Relaxed point defects in MgIn2SnAs4 (I-42m)

Each is one defect in a periodic cell, named by the atoms that it adds and removes. Nearby atoms may have rearranged, and its site needn't be the most stable one. Unless it was free, the lattice is the bulk crystal's, which may come from another functional.

Fe in place of one Sn atom (As24FeIn12Mg6Sn5, charge -2, atomic moments summing to 3.5 μB), loosely relaxed in r2SCAN+rVV10:
48
Lattice="3.0373 -9.112 -6.0099 3.0373 9.112 -6.0099 9.112 -3.0373 6.0099" pbc="T T T"
Mg 6.072 -0.002 -11.979
In 6.162 -3.007 -8.956
In 9.066 -0.074 -8.956
In 6.007 2.991 -8.943
As 4.56 -4.541 -7.475
As 7.491 -1.418 -7.367
As 4.653 1.416 -7.363
Mg 9.067 -2.998 -6.072
Mg 3.074 2.992 -6.063
Sn 6.075 -6.098 -6.009
Mg 3.085 -2.994 -5.957
Fe 6.063 -0.012 -6.021
Mg 9.063 2.987 -5.959
Sn 6.078 6.051 -6.006
As 7.48 1.398 -4.67
As 4.662 -1.419 -4.648
As 4.553 -7.595 -4.494
As 13.672 -4.558 -4.484
As 7.594 -4.541 -4.543
As 10.621 -1.533 -4.542
As 4.546 4.533 -4.531
In 5.998 -3.006 -3.065
In 3.081 -0.077 -3.067
In 9.062 0.055 -3.086
In 6.141 2.974 -3.077
In 9.105 -6.062 -3.006
In 12.155 3.032 -2.984
In 9.108 6.069 -3.003
In 12.188 -2.96 -2.949
As 10.642 -10.635 -1.466
As 7.579 -7.585 -1.478
As 4.571 -4.571 -1.476
As 10.648 -4.561 -1.475
As 1.52 -1.5 -1.457
As 7.589 -1.521 -1.516
As 4.553 1.512 -1.51
As 10.622 1.494 -1.476
As 7.574 4.55 -1.476
Sn 9.106 -9.1 0.006
Sn 9.102 -3.034 -0.019
Mg 6.074 -0.004 -0.04
Sn 9.128 3.05 0.011
As 10.652 -7.582 1.484
As 7.586 -4.574 1.476
As 4.564 -1.506 1.474
As 10.639 -1.524 1.474
As 7.584 1.509 1.472
In 9.13 0.003 3.009

Fe in place of one Sn atom (As24FeIn12Mg6Sn5, atomic moments summing to 3.6 μB), loosely relaxed in r2SCAN+rVV10:
48
Lattice="3.0373 -9.112 -6.0099 3.0373 9.112 -6.0099 9.112 -3.0373 6.0099" pbc="T T T"
In 6.088 -3.019 -8.981
In 9.085 -0.018 -8.967
In 6.065 3.004 -8.967
As 4.552 -4.55 -7.476
As 7.442 -1.376 -7.397
As 4.7 1.367 -7.4
Mg 3.049 -9.111 -6.005
Sn 6.084 -6.093 -6.022
Mg 3.081 -3.014 -5.954
Mg 9.063 -2.987 -6.029
Fe 6.067 -0.01 -5.997
Mg 3.081 2.987 -6.033
Mg 9.076 3.001 -5.968
Sn 6.077 6.072 -6.003
As 4.676 -1.41 -4.661
As 7.477 1.403 -4.672
As 4.559 -7.599 -4.523
As 13.671 -4.551 -4.532
As 7.593 -4.544 -4.547
As 10.631 -1.522 -4.53
As 4.547 4.549 -4.529
In 3.073 -0.044 -3.058
In 9.066 0.031 -3.053
In 6.109 2.995 -3.053
In 9.108 -6.074 -3.005
In 6.033 -3.016 -3.045
In 12.164 -3.033 -2.961
In 12.152 3.036 -2.985
In 9.113 6.074 -2.992
As 10.649 -10.632 -1.473
As 7.588 -7.58 -1.461
As 4.573 -4.553 -1.472
As 10.635 -4.578 -1.459
As 1.535 -1.503 -1.481
As 7.579 -1.519 -1.501
As 4.563 1.504 -1.509
As 10.626 1.494 -1.485
As 7.567 4.557 -1.482
Sn 9.126 -9.106 0.007
Sn 9.093 -3.044 -0.01
Mg 6.058 -0.01 -0.018
Sn 9.105 3.033 0.013
As 10.652 -7.593 1.505
As 7.578 -4.573 1.483
As 4.551 -1.508 1.501
As 10.641 -1.528 1.458
As 7.578 1.499 1.472
In 9.128 0.001 3.003

Fe in place of one Sn atom (As24FeIn12Mg6Sn5, charge +2, atomic moments summing to 2.3 μB), loosely relaxed in r2SCAN+rVV10:
48
Lattice="3.0373 -9.112 -6.0099 3.0373 9.112 -6.0099 9.112 -3.0373 6.0099" pbc="T T T"
In 6.076 -3.024 -8.976
In 6.088 3.013 -8.98
In 9.101 0.001 -8.949
As 4.567 -4.561 -7.462
As 7.457 -1.402 -7.356
As 4.709 1.385 -7.377
Fe 6.07 -0.013 -6.06
Sn 6.077 -6.096 -5.989
Mg 3.112 -2.998 -5.981
Mg 9.114 -3.019 -6.017
Mg 9.048 2.992 -6.018
As 7.376 1.327 -4.662
As 4.78 -1.312 -4.645
As 4.526 4.558 -4.563
As 4.55 -7.629 -4.507
As 7.617 -4.557 -4.543
As 13.688 -4.553 -4.539
As 10.658 -1.531 -4.527
In 3.037 0.029 -3.053
In 9.122 -6.09 -2.985
In 12.177 -3.065 -2.959
In 6.113 -3.036 -3.024
In 9.086 -0.027 -3.047
In 6.036 3.031 -3.035
In 12.144 3.032 -3.014
In 9.107 6.073 -3
As 10.645 -10.64 -1.48
As 4.559 -4.528 -1.491
As 1.536 -1.504 -1.525
As 7.569 -1.497 -1.476
As 4.554 1.502 -1.493
As 10.6 1.51 -1.523
As 7.573 4.539 -1.503
As 7.598 -7.593 -1.433
As 10.642 -4.57 -1.444
Sn 9.157 -9.111 0.019
Sn 9.075 -3.062 -0.002
Sn 3.03 -3.014 -0.002
Mg 0.015 -0.005 -0.02
Mg 6.041 -0.003 0.016
Mg 12.15 -0.021 -0.047
Sn 9.098 3.028 0.017
As 10.618 -1.51 1.435
As 10.681 -7.575 1.504
As 7.545 -4.593 1.474
As 4.53 -1.509 1.52
As 7.579 1.5 1.484
In 9.115 0.002 3.013

Fe in place of one Sn atom (As24FeIn12Mg6Sn5, charge -4, atomic moments summing to 2.2 μB), relaxed in r2SCAN+rVV10:
48
Lattice="3.0373 -9.112 -6.0099 3.0373 9.112 -6.0099 9.112 -3.0373 6.0099" pbc="T T T"
Mg 6.061 0.009 -11.964
In 6.193 -2.975 -8.959
In 9.045 -0.08 -8.955
In 5.986 2.979 -8.943
As 4.551 -4.511 -7.503
As 7.491 -1.398 -7.338
As 4.678 1.4 -7.337
Mg 9.061 -2.986 -6.075
Mg 3.097 2.98 -6.077
Sn 6.066 -6.091 -6.027
Mg 3.103 -2.982 -5.952
Fe 6.09 0.011 -5.995
Sn 12.128 -0.001 -6.003
Mg 9.066 2.982 -5.951
Sn 6.066 6.039 -6.019
As 4.676 -1.406 -4.659
As 7.505 1.407 -4.653
As 7.588 -4.525 -4.551
As 4.546 -7.586 -4.497
As 13.677 -4.543 -4.468
As 10.597 -1.549 -4.518
As 4.544 4.517 -4.527
In 5.976 -3.003 -3.063
In 3.079 -0.104 -3.067
In 9.056 0.047 -3.072
In 6.154 2.974 -3.078
In 9.097 -6.061 -3.017
In 12.155 3.013 -2.981
In 9.1 6.063 -3.01
In 12.205 -2.937 -2.935
As 10.653 -10.65 -1.484
As 7.562 -7.571 -1.488
As 4.579 -4.6 -1.476
As 10.663 -4.573 -1.48
As 7.57 -1.518 -1.504
As 4.56 1.503 -1.527
As 10.639 1.464 -1.475
As 7.556 4.567 -1.476
As 1.483 -1.486 -1.448
Sn 9.105 -3.045 -0.021
Mg 6.06 0.001 -0.035
Sn 9.138 3.054 0.002
As 10.665 -7.57 1.472
As 7.588 -4.587 1.479
As 4.556 -1.504 1.466
As 10.659 -1.528 1.457
As 7.575 1.502 1.469
In 9.135 -0.005 2.992

Fe in place of one Sn atom (As24FeIn12Mg6Sn5, charge -3, atomic moments summing to 2.8 μB), relaxed in r2SCAN+rVV10:
48
Lattice="3.0373 -9.112 -6.0099 3.0373 9.112 -6.0099 9.112 -3.0373 6.0099" pbc="T T T"
Mg 6.069 0.009 -11.967
In 6.183 -2.99 -8.968
In 9.045 -0.105 -8.96
In 5.972 2.971 -8.942
As 4.562 -4.514 -7.487
As 7.487 -1.423 -7.355
As 4.647 1.404 -7.348
Mg 9.06 -2.995 -6.079
Mg 3.082 2.981 -6.066
Sn 6.072 -6.092 -6.013
Mg 3.089 -2.984 -5.956
Fe 6.071 -0.008 -6.016
Sn 12.13 0.014 -5.996
Mg 9.061 2.983 -5.953
Sn 6.082 6.038 -5.998
As 4.665 -1.419 -4.663
As 7.491 1.395 -4.678
As 4.551 -7.59 -4.481
As 13.669 -4.55 -4.486
As 7.593 -4.527 -4.534
As 10.6 -1.533 -4.545
As 4.553 4.513 -4.53
In 5.977 -2.994 -3.063
In 3.097 -0.104 -3.063
In 9.056 0.069 -3.086
In 6.17 2.963 -3.086
In 9.102 -6.056 -3.004
In 12.196 -2.936 -2.953
In 12.154 3.02 -2.975
In 9.103 6.064 -3.007
As 10.637 -10.628 -1.471
As 7.567 -7.593 -1.489
As 4.559 -4.59 -1.479
As 10.659 -4.556 -1.478
As 7.594 -1.52 -1.518
As 4.56 1.52 -1.528
As 10.628 1.48 -1.461
As 7.571 4.556 -1.469
As 1.512 -1.505 -1.437
Mg 6.075 0.004 -0.06
Sn 9.112 -3.031 -0.013
Sn 9.13 3.05 0.009
As 10.652 -7.571 1.473
As 7.592 -4.579 1.48
As 4.579 -1.501 1.459
As 10.653 -1.525 1.489
As 7.573 1.506 1.47
In 9.139 0.013 3.007

Fe in place of one Sn atom (As24FeIn12Mg6Sn5, charge -1, atomic moments summing to 4.2 μB), loosely relaxed in r2SCAN+rVV10:
48
Lattice="3.0373 -9.112 -6.0099 3.0373 9.112 -6.0099 9.112 -3.0373 6.0099" pbc="T T T"
Mg 6.081 -0.005 -11.999
In 6.126 -3.011 -8.964
In 9.078 -0.046 -8.955
In 6.038 2.996 -8.954
As 4.558 -4.549 -7.472
As 7.494 -1.425 -7.368
As 4.648 1.422 -7.37
Mg 9.079 -3.008 -6.053
Mg 3.06 3.005 -6.055
Sn 6.076 -6.1 -6.009
Mg 3.079 -3.008 -5.963
Fe 6.065 -0.009 -6.021
Mg 9.07 2.999 -5.975
Sn 6.078 6.067 -6.008
As 4.666 -1.421 -4.651
As 7.478 1.412 -4.665
As 4.553 -7.606 -4.501
As 7.598 -4.552 -4.543
As 13.674 -4.554 -4.503
As 10.627 -1.53 -4.534
As 4.54 4.549 -4.534
In 6.031 -3.014 -3.059
In 3.075 -0.048 -3.069
In 9.064 0.035 -3.073
In 6.108 2.992 -3.065
In 9.11 -6.072 -3.005
In 12.177 -2.994 -2.953
In 12.155 3.035 -2.993
In 9.113 6.071 -3.001
As 10.645 -10.636 -1.467
As 7.587 -7.586 -1.465
As 4.572 -4.556 -1.481
As 10.643 -4.568 -1.466
As 1.531 -1.5 -1.478
As 7.58 -1.516 -1.505
As 4.556 1.505 -1.504
As 10.617 1.5 -1.49
As 7.575 4.548 -1.485
Sn 9.118 -9.106 0.009
Sn 9.097 -3.039 -0.017
Mg 6.066 -0.007 -0.022
Sn 9.118 3.042 0.009
As 10.656 -7.592 1.497
As 7.581 -4.573 1.476
As 4.554 -1.506 1.492
As 10.635 -1.522 1.465
As 7.585 1.505 1.474
In 9.127 -0.001 3.008

Fe in place of one Sn atom (As24FeIn12Mg6Sn5, charge +1, atomic moments summing to 2.9 μB), relaxed in r2SCAN+rVV10:
48
Lattice="3.0373 -9.112 -6.0099 3.0373 9.112 -6.0099 9.112 -3.0373 6.0099" pbc="T T T"
In 6.078 -3.026 -8.985
In 6.08 2.997 -8.958
In 9.081 -0.012 -8.939
As 4.553 -4.576 -7.493
As 7.437 -1.422 -7.368
As 4.683 1.36 -7.384
Mg 3.064 3.026 -6.063
Sn 6.076 -6.108 -6.024
Mg 3.063 -3.048 -5.995
Mg 9.088 -3.015 -6.02
Fe 6.075 -0.011 -6.005
Sn 12.168 -0.013 -5.991
Mg 9.076 3.028 -5.979
As 4.664 -1.426 -4.711
As 7.455 1.406 -4.681
As 7.593 -4.565 -4.554
As 4.546 4.563 -4.56
As 4.549 -7.625 -4.511
As 13.685 -4.549 -4.541
As 10.632 -1.535 -4.525
In 6.079 -3 -3.07
In 3.08 0.008 -3.104
In 9.089 0.04 -3.074
In 6.097 3.033 -3.067
In 9.1 -6.098 -3.005
In 12.169 -3.057 -2.962
As 10.641 -10.638 -1.483
As 10.622 -4.586 -1.472
As 4.57 -4.525 -1.497
As 1.555 -1.482 -1.533
As 7.576 -1.486 -1.518
As 4.571 1.508 -1.531
As 10.625 1.524 -1.517
As 7.575 4.556 -1.492
As 7.582 -7.59 -1.434
Sn 3.036 -3.007 -0.012
Sn 9.091 -3.032 -0.035
Mg 0.015 -0.003 -0.023
Mg 6.047 -0.001 -0.015
Sn 9.106 3.034 0.009
As 10.639 -1.504 1.418
As 10.655 -7.607 1.512
As 7.577 -4.553 1.46
As 4.536 -1.496 1.511
As 7.577 1.496 1.465
In 9.118 -6.055 2.993
In 6.072 -3.035 3.005
In 9.116 -0.013 2.989
